Relaxed surfaces of Cs2Ba2MgLi2F10 (I4/mmm)

Miller indices refer to the conventional cell with roughly a = 4.0 Å, c = 30.7 Å. A slab's termination, or an adsorbate's site, needn't be the most stable one. Unless it was free, the lattice is the bulk crystal's, which may come from another functional.

A (001) slab (2 Ba, 2 Cs, 10 F, 2 Li and 1 Mg atoms), relaxed in r2SCAN+rVV10:
17
Lattice="4.0564 0 0 0 4.0564 0 0 0 29.2071" pbc="T T F"
Cs 0 0 8.176
F 2.028 2.028 8.338
Li 2.028 2.028 10.176
F 2.028 0 10.623
F 0 2.028 10.623
Ba 0 0 12.215
F 2.028 2.028 12.688
F 2.028 0 14.604
F 0 2.028 14.604
Mg 2.028 2.028 14.604
F 2.028 2.028 16.519
Ba 0 0 16.993
F 2.028 0 18.584
F 0 2.028 18.584
Li 2.028 2.028 19.031
F 2.028 2.028 20.869
Cs 0 0 21.031

A (105) slab (16 Ba, 16 Cs, 80 F, 16 Li and 8 Mg atoms), relaxed in r2SCAN+rVV10 with the first 50 atoms held:
136
Lattice="8.1127 0 0 -2.0282 18.7436 0 0 0 30.1427" pbc="T T F"
F 2.028 7.716 12.919
F 6.085 7.716 12.919
Ba 0 15.266 12.952
Ba 4.056 15.266 12.952
F 0 0.885 13.347
F 4.056 0.885 13.347
F 2.028 4.691 13.384
F 6.085 4.691 13.384
F 0 12.16 13.366
Mg 2.028 12.16 13.366
F 4.056 12.16 13.366
Mg 6.085 12.16 13.366
Ba 0 9.054 13.779
Ba 4.056 9.054 13.779
F 2.028 16.603 13.813
F 6.085 16.603 13.813
Li 2.028 6.244 14.383
Li 6.085 6.244 14.383
F 2.028 13.77 14.402
F 6.085 13.77 14.402
F 0 6.619 14.624
F 4.056 6.619 14.624
Cs 0 3.474 15.013
Cs 4.056 3.474 15.013
F 2.028 11.062 15.071
F 6.085 11.062 15.071
Cs 0 18.651 15.13
Cs 4.056 18.651 15.13
F 0 15.506 15.518
F 4.056 15.506 15.518
F 2.028 8.355 15.741
F 6.085 8.355 15.741
Li 2.028 15.88 15.759
Li 6.085 15.88 15.759
F 2.028 5.522 16.33
F 6.085 5.522 16.33
Ba 0 13.071 16.364
Ba 4.056 13.071 16.364
F 2.028 2.496 16.795
F 6.085 2.496 16.795
F 0 9.965 16.777
Mg 2.028 9.965 16.777
F 4.056 9.965 16.777
Mg 6.085 9.965 16.777
F 2.028 17.434 16.759
F 6.085 17.434 16.759
Ba 0 6.859 17.191
Ba 4.056 6.859 17.191
F 2.028 14.408 17.224
F 6.085 14.408 17.224
Cs 2.174 4.248 8.218
Cs -0.129 8.024 8.196
F 2.585 1.019 8.324
F 5.9 1.032 8.507
F 2.019 15.794 8.591
Li 7.577 1.592 8.972
Li 4.183 1.51 9.074
F 6.077 12.592 9.143
F 6.121 15.971 9.13
F 2.055 12.709 9.23
F 1.921 9.831 9.445
Ba 3.961 17.382 9.447
Ba 0.118 17.517 9.384
F 6.186 9.871 9.505
F 0.037 3.124 9.64
F 1.915 6.796 9.728
F -0.008 0.119 9.915
F 4.043 3.131 9.881
F 6.169 6.939 9.891
Mg 6.094 14.255 9.945
Mg 2.024 14.443 10.021
Ba 4.028 11.122 10.154
F -0.046 14.478 10.233
F 4.126 14.559 10.234
Ba 0.043 11.306 10.385
F 4.106 0.106 10.51
Li 2.04 8.39 10.777
Li 6.058 8.472 10.871
F 0.025 8.815 11.201
F 4.033 8.805 11.201
F 2.037 16.078 11.173
Cs 4.09 5.783 11.448
Cs 1.985 2.089 11.624
Cs -0.022 5.705 11.552
Cs 6.084 2.217 11.684
F 2.008 13.397 11.789
F 6.098 13.528 11.793
F -0.288 17.627 11.922
F 4.281 17.659 11.983
F 2.029 10.593 12.284
F 6.085 10.621 12.255
Li 2.106 18.033 12.315
Li 6.075 18.053 12.503
Li 2.009 4.072 17.64
Li 6.183 4.089 17.828
F 6.089 11.549 17.848
F 2.026 11.481 17.906
F 0.208 4.459 18.152
F 3.747 4.51 18.234
F 2.042 8.59 18.351
F 6.06 8.731 18.352
Cs -0.017 1.157 18.46
Cs 4.004 1.295 18.515
Cs 4.075 16.405 18.568
Cs -0.034 16.352 18.732
F 0.022 13.326 18.942
F 4.052 13.3 18.939
F 6.094 6.049 18.97
Li 6.107 13.661 19.254
Li 2.021 13.724 19.379
F 6.123 3.273 19.635
Ba 4.091 10.812 19.757
F 0.07 7.564 19.909
F 4.009 7.646 19.913
Ba 0.006 11.007 19.988
Mg 6.08 7.685 20.122
F 2.003 3.273 20.231
Mg 2.037 7.866 20.2
F 6.037 0.234 20.283
F 5.995 15.18 20.253
F 2.147 15.329 20.417
F 2.016 0.281 20.476
Ba -0.107 4.749 20.694
F 5.998 12.25 20.659
F 2.153 12.294 20.68
Ba 4.165 4.609 20.763
F 6.123 9.416 20.908
F 2.058 6.155 21.025
F 2.028 9.532 21.001
Li 6.188 1.861 21.077
Li 1.463 1.808 21.169
F -0.209 2.358 21.642
F 6.069 6.333 21.553
F 4.58 2.353 21.815
Cs 4.175 14.091 21.948
Cs 2.058 17.898 21.921

A (110) slab (8 Ba, 8 Cs, 40 F, 8 Li and 4 Mg atoms), relaxed in r2SCAN+rVV10 with the first 28 atoms held:
68
Lattice="5.7366 0 0 -2.8683 15.7634 0 0 0 27.8531" pbc="T T F"
Mg 2.868 0 12.492
F 2.868 1.915 12.492
Ba 0 2.388 12.492
Li 2.868 4.424 12.492
F 2.868 6.272 12.492
Cs 0 6.414 12.492
Cs 2.868 9.35 12.492
F 0 9.492 12.492
Li 0 11.339 12.492
Ba 2.868 13.375 12.492
F 0 13.849 12.492
F 1.434 0 13.927
F 4.302 0 13.927
F 1.434 3.979 13.927
F 4.302 3.979 13.927
F -1.434 11.785 13.927
F 1.434 11.785 13.927
Mg 0 0 15.361
F 0 1.915 15.361
Ba 2.868 2.388 15.361
Li 0 4.424 15.361
F 0 6.272 15.361
Cs 2.868 6.414 15.361
Cs 0 9.35 15.361
F 2.868 9.492 15.361
Li 2.868 11.339 15.361
Ba 0 13.375 15.361
F 2.868 13.849 15.361
F 4.073 4.04 8.415
F 1.204 11.724 8.415
F 1.81 0 8.741
Cs 2.752 6.465 9.428
Cs -0.117 9.299 9.428
Ba 2.867 2.349 9.615
F -0.1 6.312 9.596
F 2.768 9.451 9.596
Ba -0.001 13.414 9.615
F -0.126 1.846 9.673
Li -0.386 4.521 9.711
Li 2.483 11.243 9.711
F 2.743 13.918 9.673
Mg 0.184 0 9.782
F 4.158 0 10.935
F 1.327 3.967 10.868
F -1.541 11.797 10.868
F 4.214 3.987 11.154
F 1.346 11.777 11.154
F 1.255 0 11.362
F 4.123 0 16.491
F 1.346 3.987 16.7
F -1.522 11.777 16.7
F 1.29 0 16.919
F 4.196 3.967 16.985
F 1.327 11.797 16.985
Mg 3.053 0 18.071
Li 2.483 4.521 18.143
Li -0.386 11.243 18.143
F 2.743 1.846 18.18
Ba -0.001 2.349 18.238
Ba 2.867 13.414 18.238
F -0.126 13.918 18.18
F 2.768 6.312 18.257
F -0.1 9.451 18.257
Cs -0.117 6.465 18.425
Cs 2.752 9.299 18.425
F 4.678 0 19.112
F 1.204 4.04 19.439
F -1.664 11.724 19.439

A (217) slab (14 Ba, 14 Cs, 70 F, 14 Li and 7 Mg atoms), relaxed in r2SCAN+rVV10 with the first 50 atoms held:
119
Lattice="9.0703 0 0 0.907 16.994 0 0 0 29.9012" pbc="T T F"
F 3.628 4.487 12.553
F 1.814 6.74 12.623
F 9.07 9.206 12.607
Cs 5.442 12.739 13.14
F 3.628 15.337 13.072
Ba 6.349 5.265 13.217
Li 8.163 14.924 13.238
Ba 0.907 0.157 13.319
Mg 3.628 2.711 13.268
F 8.163 2.711 13.268
Li 9.07 7.492 13.298
Cs 2.721 9.677 13.396
F 4.535 7.079 13.464
F 8.163 13.21 13.928
F 6.349 15.676 13.913
F 3.628 0.935 13.983
F 1.814 3.05 14.109
F 9.07 5.165 14.235
F 7.256 7.418 14.305
F 5.442 9.884 14.29
Cs 1.814 13.417 14.823
F 9.07 16.015 14.754
Ba 2.721 5.943 14.9
Li 4.535 15.601 14.921
Ba 6.349 0.834 15.002
F 4.535 3.389 14.951
Mg 9.07 3.389 14.951
Li 5.442 8.17 14.98
F 0.907 7.757 15.147
Cs 8.163 10.355 15.078
F 4.535 13.888 15.611
F 2.721 16.353 15.596
F 9.07 1.613 15.666
F 7.256 3.728 15.792
F 5.442 5.843 15.918
F 3.628 8.096 15.988
F 1.814 10.562 15.973
F 5.442 16.692 16.437
Cs 7.256 14.095 16.505
F 0.907 4.067 16.633
Mg 5.442 4.067 16.633
Ba 8.163 6.621 16.582
Li 0.907 16.279 16.603
Ba 2.721 1.512 16.684
Li 1.814 8.848 16.663
F 6.349 8.435 16.829
Cs 4.535 11.032 16.761
F 7.256 0.037 17.278
F 5.442 2.291 17.349
F 0.907 14.565 17.294
Li 9.505 12.777 8.703
F 0.853 11.064 8.869
F 7.99 13.787 8.934
F 1.797 3.235 9.415
F 3.684 1.303 9.549
Cs 3.664 11.496 9.517
F 1.645 13.825 9.659
Cs 0.928 8.299 9.915
Ba 4.416 3.881 10.014
F 6.47 0.892 10.138
Mg 1.874 1.484 10.108
Li 6.476 13.5 10.102
Ba 9.121 15.811 10.069
F 2.632 5.737 10.16
F 4.696 14.229 10.489
F 6.349 11.739 10.562
F 2.609 16.637 10.608
F 9.099 1.651 10.84
F 3.522 8.631 10.834
F 7.124 3.766 10.934
F 5.283 6.033 10.983
Li 2.813 14.167 11.314
F 7.276 14.68 11.43
Ba 0.794 4.563 11.501
Li 3.571 6.846 11.468
Cs 6.294 8.852 11.548
Cs 9.062 11.963 11.531
Ba 5.384 16.497 11.491
Mg 7.252 1.953 11.553
F 2.562 2.091 11.799
F 8.225 6.459 11.827
F 2.77 12.464 12.121
F 0.903 14.94 12.281
F 5.392 2.337 12.418
F 7.339 0.264 12.519
F 3.633 4.393 17.485
F 1.685 6.532 17.571
F 9.033 8.837 17.706
F 7.208 11.327 17.872
F 0.826 0.32 18.124
Li 6.277 16.854 18.141
Ba 8.295 2.262 18.165
F 6.36 4.755 18.16
Mg 1.756 4.767 18.319
Ba 4.617 7.29 18.329
Cs 0.93 11.77 18.324
Cs 3.702 14.844 18.266
F 2.705 9.063 18.503
Li 7.218 9.59 18.525
F 1.849 2.926 18.906
F 4.034 0.875 19.045
F 9.005 4.894 19.14
F 6.492 15.299 19.1
F 7.454 7 19.354
F 5.296 9.492 19.427
F 3.634 12.02 19.4
Mg 7.188 5.158 19.834
F 2.711 5.509 19.823
Li 3.52 10.244 19.813
Ba 4.335 3.248 19.864
Ba 0.866 7.943 19.866
Cs 9.135 15.324 19.918
F 7.027 3.233 20.251
F 8.384 9.907 20.302
Cs 6.326 12.182 20.433
F 5.5 5.457 20.616
F 2.033 9.934 21.01
F 9.16 12.687 21.043
Li 9.607 10.979 21.199

A (105) slab (16 Ba, 16 Cs, 80 F, 16 Li and 8 Mg atoms), relaxed in r2SCAN+rVV10 with the first 50 atoms held:
136
Lattice="8.1127 0 0 -2.0282 18.7436 0 0 0 30.1427" pbc="T T F"
F 2.028 7.716 12.919
F 6.085 7.716 12.919
Ba 0 15.266 12.952
Ba 4.056 15.266 12.952
F 0 0.885 13.347
F 4.056 0.885 13.347
F 2.028 4.691 13.384
F 6.085 4.691 13.384
F 0 12.16 13.366
Mg 2.028 12.16 13.366
F 4.056 12.16 13.366
Mg 6.085 12.16 13.366
Ba 0 9.054 13.779
Ba 4.056 9.054 13.779
F 2.028 16.603 13.813
F 6.085 16.603 13.813
Li 2.028 6.244 14.383
Li 6.085 6.244 14.383
F 2.028 13.77 14.402
F 6.085 13.77 14.402
F 0 6.619 14.624
F 4.056 6.619 14.624
Cs 0 3.474 15.013
Cs 4.056 3.474 15.013
F 2.028 11.062 15.071
F 6.085 11.062 15.071
Cs 0 18.651 15.13
Cs 4.056 18.651 15.13
F 0 15.506 15.518
F 4.056 15.506 15.518
F 2.028 8.355 15.741
F 6.085 8.355 15.741
Li 2.028 15.88 15.759
Li 6.085 15.88 15.759
F 2.028 5.522 16.33
F 6.085 5.522 16.33
Ba 0 13.071 16.364
Ba 4.056 13.071 16.364
F 2.028 2.496 16.795
F 6.085 2.496 16.795
F 0 9.965 16.777
Mg 2.028 9.965 16.777
F 4.056 9.965 16.777
Mg 6.085 9.965 16.777
F 2.028 17.434 16.759
F 6.085 17.434 16.759
Ba 0 6.859 17.191
Ba 4.056 6.859 17.191
F 2.028 14.408 17.224
F 6.085 14.408 17.224
F 0.311 0.067 7.985
Cs 0.002 8.012 8.3
Cs 4.056 7.953 8.325
F 6.035 1.385 8.521
F 5.934 15.722 8.613
Li 7.813 1.678 8.655
Li 4.379 1.884 8.906
F 2.001 12.594 9.128
F 2.034 15.949 9.051
Ba 4.106 17.646 9.141
F 6.089 12.682 9.172
F 3.73 0.262 9.426
Ba -0.245 17.369 9.38
F 2.026 9.881 9.463
F 6.082 9.894 9.455
F 0.092 3.037 9.742
F 4.055 3.274 9.909
F 2.008 7.05 9.888
F 6.107 7.053 9.892
Mg 2.032 14.281 9.919
Mg 6.027 14.404 10.006
F 0.049 14.457 10.208
Ba 4.076 11.361 10.33
F 3.988 14.301 10.272
Ba -0.037 11.378 10.35
F 5.941 18.674 10.662
Li 6.094 8.535 11.024
Li 2.017 8.553 10.996
F -0.003 8.889 11.188
F 4.058 8.878 11.185
F 6.108 15.91 11.25
Cs 0.01 5.588 11.442
Cs 2.035 2.111 11.524
Cs 4.054 5.67 11.513
Cs 6.141 2.143 11.593
F 3.336 17.324 11.572
F 6.109 13.239 11.732
F 1.982 13.451 11.774
F 0.149 17.678 12.004
F 6.081 10.539 12.324
F 2.032 10.604 12.265
Li -1.792 18.056 12.357
Li 1.932 18.02 12.519
Li 6.181 4.105 17.623
Li 1.792 4.069 17.786
F 2.032 11.586 17.819
F 6.081 11.521 17.877
F -0.149 4.447 18.139
F 6.131 8.673 18.369
F 2.004 8.886 18.411
Cs 4 1.238 18.55
Cs -0.007 1.27 18.619
F 4.777 4.8 18.57
Cs 4.059 16.454 18.629
Cs -0.01 16.537 18.701
F 2.005 6.215 18.893
F 0.003 13.236 18.954
F 4.055 13.246 18.958
Li 2.019 13.59 19.119
Li 6.095 13.572 19.147
F 2.171 3.451 19.481
Ba 0.037 10.747 19.792
Ba 4.036 10.764 19.813
F -0.049 7.668 19.935
F 4.124 7.823 19.871
Mg 2.086 7.721 20.137
F 6.086 0.107 20.234
Mg 6.081 7.844 20.223
F 2.006 15.072 20.251
F 6.105 15.075 20.254
F 1.936 0.344 20.4
F 6.411 3.12 20.717
F 2.031 12.231 20.688
F 6.086 12.244 20.68
Ba 0.245 4.756 20.763
Ba 4.006 4.479 21.002
F 2.023 9.443 20.971
F 6.112 9.53 21.015
F 6.079 6.176 21.092
Li 5.762 1.497 21.236
Li 2.328 1.703 21.488
F 2.179 6.403 21.529
F 4.106 1.996 21.622
Cs -0.002 14.112 21.843
Cs 4.057 14.172 21.818
F 1.717 3.315 22.157

A (114) slab (8 Ba, 8 Cs, 40 F, 8 Li and 4 Mg atoms), relaxed in r2SCAN+rVV10 with the first 28 atoms held:
68
Lattice="5.7366 0 0 2.8683 16.7747 0 0 0 27.1614" pbc="T T F"
F 5.737 13.995 11.578
F 5.737 5.893 11.682
Cs 2.868 6.027 11.731
F 1.434 3.248 12.246
F 4.302 3.248 12.246
F 4.302 11.565 12.22
F 7.171 11.565 12.22
Mg 5.737 15.794 12.233
Cs 5.737 8.786 12.735
F 2.868 8.92 12.784
F 2.868 0.818 12.888
Ba 5.737 1.264 13.05
Li 2.868 10.656 13.415
F 4.302 15.303 13.581
F 7.171 15.303 13.581
Li 2.868 3.176 13.746
Ba 5.737 12.569 14.112
F 2.868 13.014 14.274
F 2.868 4.913 14.378
Cs 5.737 5.046 14.426
F 1.434 2.267 14.941
F 4.302 2.267 14.941
F 4.302 10.584 14.915
F 7.171 10.584 14.915
Mg 2.868 14.813 14.928
Cs 2.868 7.805 15.43
F 5.737 7.939 15.479
F 2.868 16.612 15.583
F 3.875 0.269 8.719
F 2.887 6.94 8.716
F 3.113 15.156 8.723
Li 2.892 5.188 8.81
Ba 5.729 14.52 8.904
Cs 5.754 7.041 8.985
F 1.499 4.324 9.524
F 4.279 4.326 9.537
F 4.382 12.562 9.586
F 7.128 12.612 9.57
Mg 8.417 16.728 9.656
Cs 2.885 9.935 9.839
F 5.757 9.809 10.017
F 5.829 1.711 10.24
Ba 2.884 2.301 10.336
Li 5.752 11.582 10.61
F 4.423 16.274 10.769
Li 5.755 4.169 10.894
F 7.333 16.087 11.098
Ba 2.885 13.513 11.437
Ba 2.885 0.319 15.725
F 4.465 14.52 16.064
Li 5.755 9.663 16.267
F 7.291 14.333 16.393
Li 5.752 2.25 16.551
Ba 2.884 11.532 16.825
F 5.829 12.121 16.921
F 5.757 4.023 17.145
Cs 2.885 3.897 17.322
Mg 5.549 13.878 17.505
F 1.391 1.22 17.591
F 4.382 1.27 17.576
F 4.279 9.506 17.624
F 7.235 9.508 17.637
Cs 5.754 6.791 18.176
Ba 2.861 16.087 18.257
F 2.887 6.892 18.446
Li 2.892 8.644 18.352
F 3.875 13.563 18.442
F 5.981 15.451 18.438

A (219) slab (14 Ba, 14 Cs, 70 F, 14 Li and 7 Mg atoms), relaxed in r2SCAN+rVV10 with the first 46 atoms held:
119
Lattice="9.0703 0 0 -2.7211 17.7517 0 0 0 28.4198" pbc="T T F"
Cs 2.721 10.283 12.066
Li 0 8.1 12.175
Ba 6.349 5.875 12.306
F -0.907 13.851 12.261
F 4.535 7.704 12.38
Mg 3.628 3.337 12.599
F 8.163 3.337 12.599
F 0 16.721 12.818
Ba 0.907 0.799 12.892
F 5.442 10.574 12.937
Li 4.535 16.326 13.023
Cs 1.814 14.142 13.132
F 7.256 8.121 13.186
F 0 5.871 13.329
F 1.814 3.754 13.404
F 3.628 1.637 13.48
F 2.721 17.138 13.623
Cs -0.907 11.118 13.677
Li 5.442 8.934 13.786
Ba 2.721 6.709 13.917
F 4.535 14.685 13.872
F 0.907 8.538 13.991
Mg 0 4.171 14.21
F 4.535 4.171 14.21
F 5.442 17.556 14.429
Ba 6.349 1.633 14.503
F 1.814 11.409 14.548
Li 0.907 17.16 14.633
Cs -1.814 14.976 14.743
F 3.628 8.955 14.797
F 5.442 6.706 14.94
F 7.256 4.588 15.015
F 0 2.471 15.09
F 1.814 0.221 15.234
Cs 4.535 11.952 15.288
Li 1.814 9.768 15.397
Ba -0.907 7.543 15.528
F 0.907 15.519 15.483
F 6.349 9.373 15.602
F 0.907 5.005 15.821
Mg 5.442 5.005 15.821
F 4.535 0.638 16.04
Ba 2.721 2.467 16.114
Li 0 0.243 16.244
F -1.814 12.243 16.159
Cs 3.628 15.81 16.354
F 1.776 3.46 8.704
Li 5.889 13.805 8.684
F 4.362 14.823 8.824
Cs 1.003 8.425 8.877
F 3.675 1.55 9.02
F 6.366 12.136 8.971
Ba 4.414 4.154 9.255
F 2.622 5.984 9.268
Mg 1.872 1.795 9.57
F -1.99 14.924 9.59
F 6.46 1.238 9.659
F 3.496 8.83 9.728
Cs 0.009 12.642 9.729
Ba 5.49 16.926 9.781
F 5.29 6.365 10.021
Li 2.851 14.65 10.023
F 7.137 4.148 10.17
Cs 6.216 9.346 10.221
F 1.704 0.02 10.265
F 0.029 2.03 10.3
F 1.062 15.393 10.371
Li 3.603 7.187 10.519
Ba 0.774 4.957 10.701
F 2.712 12.964 10.659
F -0.84 6.904 10.799
Mg 7.249 2.415 10.97
Ba 1.757 17.73 11.14
F 2.574 2.579 11.185
F -0.029 9.752 11.195
F 3.653 15.926 11.243
Li -0.858 15.464 11.268
F 1.777 7.244 11.614
Cs 5.429 13.192 11.566
F 5.393 2.882 11.794
F 3.621 5.032 11.75
F 7.33 0.831 12.097
F 6.348 16.265 12.07
F -0.029 9.835 16.419
F 1.7 7.549 16.503
F 3.633 5.391 16.629
F 5.542 3.372 16.796
Cs 0.934 12.881 16.788
F 7.205 1.172 17.007
Li 7.254 10.614 17.048
Ba 4.611 8.38 17.203
F 2.698 10.153 17.213
F 6.363 5.886 17.266
F 6.371 16.379 17.277
Mg 1.764 5.878 17.429
Ba 8.305 3.433 17.522
F 0.81 1.452 17.642
Li 5.349 1.077 17.707
F 3.636 13.143 17.829
F 5.294 10.666 18.062
Cs 0.154 16.666 18.142
F 1.841 4.115 18.207
F -0.059 6.122 18.233
F 7.446 8.225 18.239
Li 3.511 11.438 18.412
F 3.968 2.123 18.483
Ba 0.864 9.177 18.67
Cs 6.37 13.376 18.674
F 2.728 6.758 18.848
F 2.863 17.422 18.8
Mg 7.185 6.445 18.901
F -0.672 11.172 18.87
Ba 4.341 4.534 19.121
F 0.019 13.984 19.443
F 7.04 4.578 19.518
Cs 5.423 17.581 19.524
F 2.026 11.247 19.644
F 5.498 6.811 19.654
Li 0.529 12.317 19.717

A (116) slab (10 Ba, 10 Cs, 50 F, 10 Li and 5 Mg atoms), relaxed in r2SCAN+rVV10 with the first 33 atoms held:
85
Lattice="5.7366 0 0 0 17.959 0 0 0 28.968" pbc="T T F"
Li 0 11.327 12.364
F 0 5.505 12.454
Cs 2.868 5.629 12.522
F 1.434 2.805 12.614
F 4.302 2.805 12.614
F 2.868 0.306 12.884
Ba 0 0.722 13.111
F 1.434 15.898 13.225
F 4.302 15.898 13.225
Ba 2.868 13.114 13.34
F 0 13.53 13.567
F 1.434 11.031 13.836
F 4.302 11.031 13.836
Cs 0 8.207 13.929
F 2.868 8.331 13.997
Li 2.868 2.509 14.086
Mg 0 15.21 14.484
Li 2.868 9.953 14.882
F 2.868 4.13 14.971
Cs 0 4.255 15.039
F 1.434 1.431 15.132
F 4.302 1.431 15.132
F 0 16.891 15.401
Ba 2.868 17.307 15.628
F 1.434 14.523 15.743
F 4.302 14.523 15.743
Ba 0 11.74 15.857
F 2.868 12.156 16.084
Cs 2.868 6.832 16.446
F 1.434 9.657 16.354
F 4.302 9.657 16.354
F 0 6.957 16.514
Li 0 1.135 16.604
F 0.267 16.556 8.356
Ba 2.846 15.878 8.491
F 3.864 0.42 8.695
Cs 0.019 11.248 8.702
F 2.893 11.152 8.892
F 1.496 13.852 8.895
F 4.262 13.918 8.894
Li 2.882 5.19 9.493
Mg 5.535 17.899 9.569
F 2.876 6.924 9.673
Li 2.884 12.743 9.746
Cs 0.007 7.006 9.939
F 1.485 4.25 10.085
F 4.275 4.253 10.102
F 0.08 1.575 10.432
Ba 2.877 2.139 10.591
F 1.527 17.257 10.628
Ba 0.017 14.454 10.874
F 4.431 17.016 10.868
F 2.823 14.882 11.107
Cs 2.869 9.629 11.283
F 1.425 12.369 11.341
F 4.313 12.395 11.329
Li 0.012 3.901 11.423
F 5.736 9.7 11.35
Mg 2.864 16.563 12.012
Mg 2.864 13.858 16.956
Li 0.012 8.561 17.545
F 1.425 0.093 17.627
F 4.313 0.066 17.639
F 5.736 2.761 17.618
Cs 2.869 2.833 17.685
F 2.823 15.539 17.862
F 4.431 13.405 18.1
Ba 0.017 15.966 18.094
F 1.527 13.164 18.34
Ba 2.877 10.323 18.378
F 0.08 10.886 18.536
F 1.485 8.212 18.883
F 4.275 8.208 18.866
Cs 0.007 5.456 19.029
Li 2.884 17.678 19.222
F 2.876 5.538 19.295
Mg 5.535 12.522 19.399
Li 2.882 7.272 19.475
F 2.893 1.31 20.076
F 4.262 16.503 20.074
F 1.496 16.568 20.073
Cs 0.019 1.214 20.266
F 3.864 12.042 20.273
Ba 2.846 14.543 20.477
F 0.267 13.865 20.613

A (102) slab (12 Ba, 12 Cs, 60 F, 12 Li and 6 Mg atoms), relaxed in r2SCAN+rVV10 with the first 40 atoms held:
102
Lattice="4.0564 0 0 0 32.5538 0 0 0 28.184" pbc="T T F"
Li 2.028 9.465 12.007
F 2.028 1.831 12.137
F 0 9.897 12.118
F 2.028 18.108 12.137
F 0 26.173 12.118
Li 0 2.263 12.248
Ba 2.028 27.713 12.515
F 2.028 11.895 12.633
F 0 4.052 12.709
Cs 0 20.466 12.744
F 0 13.75 13.11
Mg 2.028 13.75 13.11
F 0 30.027 13.11
Cs 0 7.033 13.476
F 0 23.447 13.511
F 2.028 15.604 13.587
Ba 2.028 32.34 13.705
Li 0 25.237 13.972
F 0 1.326 14.101
F 2.028 9.391 14.083
F 0 17.603 14.101
F 2.028 25.668 14.083
Li 2.028 18.034 14.212
Ba 0 10.931 14.479
F 0 27.667 14.597
Cs 2.028 3.684 14.708
F 2.028 19.823 14.673
F 2.028 13.244 15.074
Mg 0 29.521 15.074
F 2.028 29.521 15.074
Cs 2.028 22.805 15.44
F 2.028 6.665 15.475
F 0 31.375 15.551
Ba 0 15.557 15.669
Li 2.028 8.454 15.936
F 0 8.886 16.047
F 0 25.163 16.047
F 2.028 0.82 16.066
F 2.028 17.097 16.066
Li 0 1.252 16.177
F 0 28.421 7.482
F 2.028 2.633 8.238
Li 0 3.374 8.451
Ba 2.028 28.94 8.715
F 0 5.139 8.795
Cs 0 21.576 8.766
F 2.028 12.871 8.915
F 0 31.139 9.301
Cs 0 8.011 9.441
F 0 14.688 9.389
Mg 2.028 14.708 9.374
F 0 24.317 9.574
Ba 2.028 0.744 9.831
F 2.028 16.56 9.781
F 0 2.278 10.141
F 2.028 10.297 10.141
Li 0 26.039 10.127
F 2.028 26.735 10.056
F 0 18.823 10.205
Li 2.028 18.947 10.425
Ba 0 11.946 10.476
F 2.028 20.881 10.506
Cs 2.028 4.686 10.716
F 0 28.696 10.684
F 2.028 14.239 11.246
F 2.028 30.534 11.192
Mg 0 30.56 11.193
F 2.028 7.66 11.425
Cs 2.028 23.836 11.511
Ba 0 16.577 11.608
F 0 32.414 11.695
F 2.028 10.857 16.489
Ba 2.028 26.694 16.576
Cs 0 19.435 16.673
F 0 3.057 16.759
F 0 29.032 16.938
F 0 12.737 16.992
Mg 2.028 12.71 16.991
Cs 0 6.031 17.468
F 2.028 14.575 17.5
F 0 22.39 17.678
Ba 2.028 31.325 17.708
Li 0 24.323 17.759
F 0 0.42 18.043
F 2.028 8.439 18.043
F 2.028 24.448 17.979
F 0 16.536 18.128
Li 2.028 17.232 18.057
Ba 0 9.973 18.353
F 0 26.711 18.403
F 2.028 18.954 18.61
Cs 2.028 2.706 18.743
Mg 0 28.563 18.81
F 2.028 28.583 18.795
F 2.028 12.132 18.883
F 0 30.4 19.269
F 2.028 5.578 19.389
Cs 2.028 21.694 19.418
Ba 0 14.331 19.469
Li 2.028 7.343 19.733
F 0 8.084 19.946
F 2.028 14.85 20.702

A (118) slab (10 Ba, 10 Cs, 50 F, 10 Li and 5 Mg atoms), relaxed in r2SCAN+rVV10 with the first 33 atoms held:
85
Lattice="5.7366 0 0 2.8683 19.4966 0 0 0 28.5665" pbc="T T F"
Li 5.737 18.01 12.249
Cs 5.737 4.184 12.828
F 2.868 4.299 12.912
Ba 2.868 9.126 12.878
F 1.434 6.996 13.101
F 4.302 6.996 13.101
F 4.302 11.901 13.124
F 7.171 11.901 13.124
F 2.868 14.293 13.091
F 4.302 16.806 13.146
F 7.171 16.806 13.146
F 5.737 9.509 13.156
F 2.868 0.007 13.336
Cs 5.737 0.122 13.419
Ba 5.737 14.676 13.37
Li 2.868 5.792 13.999
Mg 5.737 11.057 14.283
Li 2.868 16.322 14.568
Cs 2.868 2.496 15.147
F 5.737 2.611 15.231
Ba 5.737 7.438 15.197
F 1.434 5.308 15.421
F 4.302 5.308 15.421
F 4.302 10.213 15.443
F 7.171 10.213 15.443
F 5.737 12.605 15.41
F 2.868 7.821 15.476
F 4.302 15.118 15.465
F 7.171 15.118 15.465
Ba 2.868 12.988 15.689
F 2.868 17.816 15.655
Cs 5.737 17.93 15.738
Li 5.737 4.104 16.318
Cs 5.721 7.779 8.062
F 2.847 7.696 8.222
Ba 2.891 12.465 8.432
F 5.475 13.153 8.393
F 4.24 10.402 8.552
F 7.218 10.465 8.565
F 7.605 14.935 8.951
Li 2.857 9.188 9.248
Mg 5.935 14.345 9.76
Li 5.718 0.077 10.381
Cs 2.866 5.928 10.421
F 5.737 6.022 10.507
Ba 5.72 10.752 10.591
F 4.201 13.592 10.721
F 5.722 1.775 10.797
F 4.3 8.635 10.792
F 1.431 8.661 10.785
F 5.658 15.861 10.822
F 4.245 18.572 10.845
F 2.918 11.169 10.885
F 7.037 13.307 10.935
F 7.198 18.57 10.872
Cs 2.855 1.763 11.012
Ba 2.862 16.403 11.043
Li 5.732 7.462 11.631
Mg 2.872 12.715 12.008
Mg 2.872 9.399 16.559
Li 5.732 14.653 16.935
Ba 2.862 5.712 17.523
Cs 5.723 0.855 17.554
F 1.301 8.808 17.631
F 1.462 3.544 17.695
F 4.245 3.542 17.721
F 5.658 6.253 17.744
F 2.918 10.946 17.682
F 2.854 0.842 17.77
F 4.201 8.522 17.845
F 4.3 13.479 17.775
F 7.168 13.453 17.781
Ba 5.72 11.362 17.975
F 5.737 16.092 18.059
Cs 2.866 16.187 18.145
Li 2.849 2.54 18.186
Mg 5.935 7.77 18.806
Li 2.857 12.926 19.319
F 1.868 7.18 19.615
F 7.218 11.649 20.002
F 4.24 11.712 20.015
Ba 2.891 9.65 20.134
F 5.475 8.962 20.174
F 2.847 14.418 20.345
Cs 5.721 14.335 20.504
